Relaxed structures: amorphous Si70Mg30 oxynitride with 49% N

A learned potential made each cell by melting and quenching, and DFT then relaxed it at 0 K.

A cell of the glass, with its volume free (Mg12N28O30Si30), relaxed in r2SCAN+rVV10:
100
Lattice="10.4328 0 0 0 10.4328 0 0 0 10.4328" pbc="T T T"
O 2.898 5.958 0.032
N 9.227 1.665 0.245
O 5.355 4.115 0.171
N 2.742 10.349 0.297
Mg 6.456 7.833 0.433
N 8.347 8.581 0.491
O 4.719 1.658 0.703
O 2.724 3.46 0.762
Si 1.094 3.709 0.889
Si 4.271 3.206 1.002
Si 6.751 4.548 1.049
O 4.51 7.749 1.19
N 1.571 7.957 1.305
Si 2.145 6.3 1.472
N 0.748 5.282 1.72
N 6.403 6.036 1.739
O 7.654 0.477 1.767
N 0.698 2.274 1.849
Si 9.521 1.314 1.878
Si 8.373 9.394 1.972
Mg 3.506 9.447 2.115
O 7.24 3.388 2.212
N 10.011 9.991 2.22
Mg 6.051 1.632 2.354
Si 4.878 6.5 2.388
O 4.751 3.35 2.508
N 3.321 5.953 2.615
Si 0.789 8.749 2.688
N 7.333 8.671 3.087
N 4.857 0.053 3.209
N 9.124 2.014 3.448
Si 0.128 5.489 3.386
O 2.803 1.944 3.546
Si 1.205 2.389 3.491
Si 8.24 3.504 3.546
Mg 7.52 6.665 3.463
Mg 3.367 4.2 3.576
N 8.942 5.039 3.646
N 2.078 9.423 3.553
N 0.084 7.404 3.693
O 5.428 6.823 3.937
Si 6.3 9.749 3.866
N 1.214 4.11 4.118
O 6.997 0.801 4.235
Si 3.956 1.049 4.314
Si 9.59 1.088 4.883
N 4.93 2.275 5.037
O 7.312 3.376 4.958
O 9.537 9.865 4.973
N 0.738 1.743 5.068
Si 2.51 9.022 5.118
Si 10.185 8.334 5.212
N 3.991 4.922 5.303
Si 4.475 6.484 5.292
O 3.392 7.683 5.327
O 5.929 9.146 5.334
Si 6.59 1.873 5.398
Si 1.218 3.358 5.735
N 3.506 10.42 5.741
O 8.588 1.675 6.034
O 1.147 8.72 6.003
Si 4.319 3.538 6.119
O 9.192 7.388 6.057
O 2.732 2.924 6.369
Si 5.115 10.007 6.436
Mg 8.692 3.902 6.546
O 5.426 6.643 6.588
N 6.171 0.903 6.857
N 0.287 4.02 6.899
Mg 2.549 1.164 7.284
O 7.917 5.444 7.427
N 5.28 3.481 7.52
Si 8.555 6.942 7.522
Mg 8.172 0.928 7.719
O 7.283 7.974 7.712
O 4.869 9.021 7.676
Si 5.721 7.639 7.809
Si 5.632 1.971 8.165
O 9.055 2.806 8.329
O 1.09 1.726 8.414
Si 0.295 3.177 8.369
Mg 6.289 4.904 8.642
O 4.202 1.145 8.66
O 8.686 9.92 8.726
N 9.567 7.177 8.841
N 6.89 1.875 9.263
N 5.406 6.81 9.256
O 2.93 8.144 9.324
Si 9.359 8.696 9.536
Si 8.259 2.758 9.82
N 0.485 3.988 9.811
O 0.471 9.407 9.763
Mg 9.651 5.556 10.04
Si 3.958 7.095 10.032
Mg 7.424 0.132 10.215
Si 4.284 0.382 10.172
Mg 0.775 0.972 10.213
N 7.904 4.404 10.252
Si 1.913 8.915 10.336
O 5.54 9.804 10.311

A cell of the glass, with its volume free (Mg12N28O28Si29), relaxed in r2SCAN+rVV10:
97
Lattice="10.5052 0 0 0 10.5052 0 0 0 10.5052" pbc="T T T"
Mg 8.366 9.155 0.015
Si 2.392 6.471 0.133
Si 9.541 3.783 0.184
N 8.795 2.218 0.539
N 4.833 7.935 0.622
Mg 5.375 9.998 0.577
N 8.689 5.156 0.678
O 7.446 7.446 0.788
N 3.699 0.471 0.997
N 2.849 5.092 1.11
Mg 4.884 4.547 1.224
O 1.811 7.603 1.178
Si 1.933 3.685 1.312
O 0.322 4.009 1.347
Mg 0.069 6.054 1.411
Si 6.047 7.593 1.713
Mg 10.491 8.819 1.841
O 8.759 9.802 1.835
Mg 2.958 8.971 2.109
Si 8.569 2.077 2.206
Si 3.782 1.608 2.311
O 6.231 9.157 2.304
N 2.203 2.379 2.373
N 4.984 2.802 2.395
O 1.229 10.215 2.43
O 7.806 3.495 2.75
Mg 8.096 5.522 2.694
N 5.869 6.175 2.706
N 7.25 1.164 2.819
N 9.625 7.097 2.843
O 9.994 1.812 2.898
Si 7.54 10.015 2.856
Si 1.001 1.229 2.983
Si 6.415 2.631 3.319
O 3.763 0.519 3.557
Si 4.494 6.223 3.748
N 3.579 7.587 3.693
O 7.689 9.387 4.323
Si 10.044 6.927 4.434
N 1.357 1.244 4.633
O 4.121 5.066 4.803
O 9.628 5.352 4.782
O 1.062 7.289 4.801
Si 2.849 0.471 4.939
N 6.242 3.129 4.862
Si 2.586 7.826 5.067
O 2.462 9.442 5.238
Mg 4.323 3.078 5.32
Si 8.59 9.376 5.643
O 9.138 7.805 5.663
N 9.466 0.319 5.859
Si 0.278 1.441 5.894
O 10.128 2.951 5.895
N 3.65 1.312 6.106
Si 9.646 4.466 6.156
Si 6.818 3.383 6.387
N 3.142 7.21 6.529
O 8.076 4.465 6.623
O 7.367 1.913 6.874
Mg 3.782 5.366 6.897
O 0.121 5.307 7.142
N 7.715 9.582 7.121
Si 8.404 0.725 7.179
O 0.972 1.153 7.323
N 5.517 4.057 7.336
Mg 7.717 7.361 7.374
Si 3.81 0.494 7.536
O 5.313 10.483 7.611
Si 2.686 7.912 7.942
O 2.909 9.593 8.008
N 2.404 4.242 8.067
O 0.948 8.061 8.137
Si 6.435 9.609 8.315
Mg 0.879 9.999 8.346
Si 0.835 4.77 8.539
N 6.031 7.99 8.476
N 9.052 0.941 8.685
N 3.482 1.51 8.839
N 8.79 6.894 8.943
Mg 0.251 1.855 9.012
Si 3.219 3.177 9.025
Si 5.915 4.078 8.986
N 10.252 3.693 9.2
N 3.388 6.963 9.24
Si 10.389 7.363 9.277
O 6.943 2.876 9.394
Si 5.099 7.174 9.609
Si 7.841 1.504 9.736
O 4.533 3.743 9.839
N 6.188 5.632 9.804
N 0.892 6.063 9.789
N 6.893 10.479 9.821
O 1.247 0.419 10.011
Si 7.837 6.199 10.186
Si 2.699 1.017 10.279
O 2.249 2.753 10.404
O 10.199 8.56 10.358

A cell of the glass, with its volume free (Mg12N28O30Si30), relaxed in r2SCAN+rVV10:
100
Lattice="10.5617 0 0 0 10.5617 0 0 0 10.5617" pbc="T T T"
O 3.533 6.644 0.099
O 4.838 1.308 0.221
Si 5.408 2.841 0.21
Si 9.789 5.951 0.328
O 6.344 5.974 0.37
N 8.751 4.536 0.488
Si 9.124 0.17 0.656
N 0.405 2.78 1.079
Mg 4.457 5.19 1.17
O 8.806 7.039 1.213
O 7.824 0.818 1.261
O 6.707 8.377 1.255
O 4.362 9.464 1.306
Si 1.003 9.685 1.423
O 1.863 0.504 1.538
N 0.32 5.514 1.525
Si 7.209 6.821 1.507
Mg 3.287 7.838 1.581
Si 9.979 4.076 1.691
N 5.505 3.429 1.827
O 10.064 10.17 1.878
O 2.958 2.699 2.101
Si 1.508 1.96 2.177
Mg 7.094 2.173 2.296
N 1.556 8.466 2.446
Mg 10.485 7.15 2.587
O 4.011 6.357 2.673
Mg 5.574 9.646 2.744
Si 4.412 2.567 2.857
O 6.919 6.247 2.955
N 5.261 1.113 3.117
N 9.356 3.708 3.253
N 0.942 1.973 3.869
O 4.584 8.489 4.039
Si 4.058 6.938 4.18
Si 1.579 8.471 4.203
O 7.459 2.063 4.317
O 4.057 3.167 4.356
Si 0.137 3.43 4.412
O 6.645 10.044 4.428
O 1.105 4.743 4.537
N 0.138 7.507 4.53
Si 6.114 1.073 4.559
Si 6.81 6.099 4.599
Si 8.292 3.49 4.651
N 2.55 7.108 4.941
N 2.028 9.953 4.894
O 5.181 6.093 5.042
Si 1.316 0.872 5.228
N 7.257 4.629 5.259
Si 1.075 6.232 5.256
N 7.534 7.357 5.386
Mg 4.053 9.781 5.491
Si 7.048 8.931 5.609
N 9.611 3.356 5.739
O 8.587 9.533 5.773
N 5.189 1.278 5.943
Si 3.972 2.527 5.87
Mg 9.492 7.717 6.114
O 10.485 0.692 6.244
N 2.375 1.83 6.262
Mg 5.766 4.906 6.729
N 0.284 6.066 6.811
N 5.813 9.177 6.797
O 4.226 3.781 6.888
Si 9.351 10.232 7.012
Mg 9.177 4.843 7.206
Mg 9.546 2.138 7.266
O 8.238 0.728 7.596
Mg 6 0.631 7.76
N 9.991 8.922 7.821
Si 2.418 1.292 7.909
O 1.725 10.411 7.945
Si 5.807 8.339 8.246
Si 0.997 6.459 8.28
O 3.924 1.559 8.366
N 4.985 6.708 8.41
N 2.218 7.718 8.389
N 7.33 4.887 8.484
Mg 3.297 3.596 8.628
O 2.288 5.352 8.684
N 9.59 3.306 8.901
O 1.529 2.311 8.964
N 7.21 7.656 9.036
Si 3.364 6.629 9.079
Si 1.957 9.257 9.064
Si 6.487 6.135 9.25
Si 9.971 8.553 9.449
N 10.254 6.756 9.457
N 5.844 9.702 9.492
Si 8.1 3.806 9.628
O 3.331 9.795 9.655
Si 0.135 2.43 9.929
O 6.897 2.741 10.042
O 4.497 3.972 10.048
O 10.007 0.972 10.08
Si 7.162 8.876 10.25
N 0.837 9.136 10.331
N 8.729 9.359 10.304
Si 4.564 10.3 10.524
